Relaxed structures: Fm-3m TaC(100) on I-43d Sc4C3(100)

5 cells of TaC(100) on 1 of Sc4C3(100), with [031] along [001]; the film is strained by +2.1% and +2.1% in the plane and −0.4% along its normal. The learned potential PET-MAD placed the film on the substrate, for up to three pairs of terminations. DFT then relaxed up to 6 Å on each side of the interface, with the rest of the substrate held and the rest of the film rigid, and the same atoms of each slab alone.

The interface (69 C, 52 Sc and 30 Ta atoms), relaxed in r2SCAN+rVV10:
151
Lattice="7.1939 0 0 0 7.1939 0 0 0 50.4" pbc="T T F"
Sc 4.596 5.799 7.336
Sc 6.258 2.552 7.805
C 6.369 4.834 7.879
C 5.186 0.572 8.215
Sc 0.075 6.89 8.483
Sc 3.024 0.51 8.832
C 0.979 1.895 8.838
C 2.951 5.465 9.006
Sc 3.402 3.326 9.44
Sc 0.572 4.153 9.47
C 5.487 3.534 10.213
Sc 5.117 5.691 10.35
Sc 5.674 1.403 10.515
C 0.059 6.432 10.716
C 3.502 1.034 10.889
Sc 1.334 1.522 11.127
Sc 2.224 5.861 11.199
C 1.806 3.689 11.598
Sc 3.946 3.263 12.267
Sc 6.796 3.943 12.251
C 4.542 5.431 12.584
C 6.366 1.784 12.664
Sc 3.958 0.361 12.97
Sc 6.833 6.833 12.97
C 1.798 0 13.508
Sc 1.437 2.16 14.046
Sc 2.16 5.034 14.046
C 3.597 2.698 14.407
C 0 4.496 14.407
Sc 5.757 2.16 14.768
Sc 5.034 5.034 14.768
C 5.395 0 15.306
Sc 3.236 0.361 15.844
Sc 0.361 6.833 15.844
C 0.899 1.798 16.205
C 2.698 5.395 16.205
Sc 3.236 3.236 16.566
Sc 0.361 3.958 16.566
C 5.395 3.597 17.105
Sc 5.757 1.437 17.643
Sc 5.034 5.757 17.643
C 3.597 0.899 18.004
C 0 6.295 18.004
Sc 1.437 1.437 18.365
Sc 2.16 5.757 18.365
C 1.798 3.597 18.903
Sc 3.958 3.236 19.441
Sc 6.833 3.958 19.441
C 6.295 1.798 19.802
C 4.496 5.395 19.802
Sc 3.958 0.361 20.163
Sc 6.833 6.833 20.163
C 1.798 0 20.701
Sc 1.437 2.16 21.239
Sc 2.16 5.034 21.239
C 3.597 2.698 21.601
C 0 4.496 21.601
Sc 5.757 2.16 21.962
Sc 5.034 5.034 21.962
C 5.395 0 22.5
Sc 3.236 0.361 23.038
Sc 0.361 6.833 23.038
C 0.899 1.798 23.399
C 2.698 5.395 23.399
Sc 3.236 3.236 23.76
Sc 0.361 3.958 23.76
C 5.395 3.597 24.298
Sc 5.757 1.437 24.837
Sc 5.034 5.757 24.837
C 3.609 0.866 25.183
C 7.19 6.291 25.168
Sc 1.478 1.407 25.489
Sc 2.149 5.73 25.596
C 1.776 3.597 26.219
Sc 6.713 3.992 26.693
Sc 3.962 3.215 26.817
C 6.269 1.809 27
C 4.571 5.364 26.994
Sc 4.011 0.246 27.33
Sc 6.789 6.837 27.254
C 1.809 7.095 27.76
Sc 1.234 2.15 28.088
Sc 2.054 4.898 28.523
C 7.038 4.545 28.914
C 3.613 2.97 29.043
Sc 4.879 5.058 29.366
Sc 5.865 2.205 29.527
C 5.187 0.066 29.663
Sc 2.988 0.884 29.85
Sc 0.228 6.668 29.866
C 0.79 1.544 29.977
Ta 5.17 0.083 31.886
C 5.887 2.311 31.935
C 4.48 5.135 31.894
C 3.044 0.86 32.014
Ta 0.867 1.622 31.957
Ta 3.744 3.072 32.021
C 1.603 3.75 31.989
C 0.161 6.567 32.026
Ta 6.673 4.417 32.071
Ta 2.317 5.81 32.079
C 5.195 0.126 34.169
Ta 3.031 0.843 34.179
C 0.87 1.562 34.218
Ta 5.908 2.253 34.167
C 3.766 3.008 34.166
Ta 1.604 3.698 34.233
C 6.633 4.436 34.18
Ta 4.489 5.19 34.184
C 2.322 5.886 34.186
Ta 0.17 6.63 34.187
Ta 5.187 0.127 36.4
C 3.041 0.845 36.416
Ta 0.886 1.562 36.421
C 5.911 2.286 36.403
Ta 3.752 3.007 36.383
C 1.596 3.726 36.42
Ta 6.637 4.439 36.379
C 4.48 5.162 36.403
Ta 2.322 5.887 36.387
C 0.159 6.601 36.418
C 5.196 0.127 38.613
Ta 3.037 0.846 38.613
C 0.879 1.565 38.613
Ta 5.915 2.285 38.613
C 3.757 3.004 38.613
Ta 1.599 3.724 38.613
C 6.634 4.443 38.613
Ta 4.476 5.162 38.613
C 2.318 5.882 38.613
Ta 0.16 6.601 38.613
Ta 5.196 0.125 40.776
C 3.037 0.846 40.847
Ta 0.88 1.564 40.776
C 5.915 2.284 40.847
Ta 3.757 3.003 40.776
C 1.599 3.723 40.847
Ta 6.635 4.442 40.776
C 4.476 5.162 40.847
Ta 2.318 5.881 40.776
C 0.16 6.601 40.847
Ta 3.041 0.849 42.894
Ta 5.919 2.288 42.894
Ta 1.602 3.727 42.894
Ta 4.48 5.165 42.894
Ta 0.164 6.604 42.894
C 5.199 0.127 43.103
C 0.883 1.566 43.103
C 3.76 3.004 43.103
C 6.638 4.443 43.103
C 2.321 5.882 43.103

The strained slab of Fm-3m TaC(100) alone (30 C and 30 Ta atoms), relaxed in r2SCAN+rVV10:
60
Lattice="7.1939 0 0 0 7.1939 0 0 0 25.6" pbc="T T F"
C 3 0.854 7.231
C 5.877 2.293 7.231
C 1.561 3.732 7.231
C 4.439 5.17 7.231
C 0.122 6.609 7.231
Ta 5.158 0.135 7.405
Ta 0.842 1.574 7.405
Ta 3.719 3.012 7.405
Ta 6.597 4.451 7.405
Ta 2.28 5.89 7.405
C 5.158 0.134 9.457
Ta 3 0.854 9.519
C 0.841 1.573 9.457
Ta 5.877 2.293 9.519
C 3.719 3.012 9.457
Ta 1.561 3.732 9.519
C 6.596 4.451 9.457
Ta 4.438 5.17 9.519
C 2.28 5.89 9.457
Ta 0.122 6.609 9.519
Ta 5.157 0.136 11.669
C 2.999 0.855 11.713
Ta 0.841 1.574 11.669
C 5.877 2.294 11.713
Ta 3.719 3.013 11.669
C 1.56 3.732 11.713
Ta 6.596 4.452 11.669
C 4.438 5.171 11.713
Ta 2.28 5.891 11.669
C 0.122 6.61 11.713
C 5.158 0.135 13.903
Ta 3 0.854 13.903
C 0.842 1.574 13.903
Ta 5.877 2.293 13.903
C 3.719 3.012 13.903
Ta 1.561 3.732 13.903
C 6.597 4.451 13.903
Ta 4.439 5.171 13.903
C 2.281 5.89 13.903
Ta 0.122 6.609 13.903
Ta 5.159 0.134 16.066
C 3 0.854 16.137
Ta 0.842 1.572 16.066
C 5.877 2.293 16.137
Ta 3.72 3.011 16.066
C 1.561 3.731 16.137
Ta 6.597 4.45 16.066
C 4.439 5.17 16.137
Ta 2.281 5.889 16.066
C 0.122 6.609 16.137
Ta 3.004 0.857 18.184
Ta 5.881 2.296 18.184
Ta 1.565 3.735 18.184
Ta 4.442 5.174 18.184
Ta 0.126 6.612 18.184
C 5.162 0.135 18.393
C 0.845 1.574 18.393
C 3.723 3.013 18.393
C 6.6 4.451 18.393
C 2.284 5.89 18.393
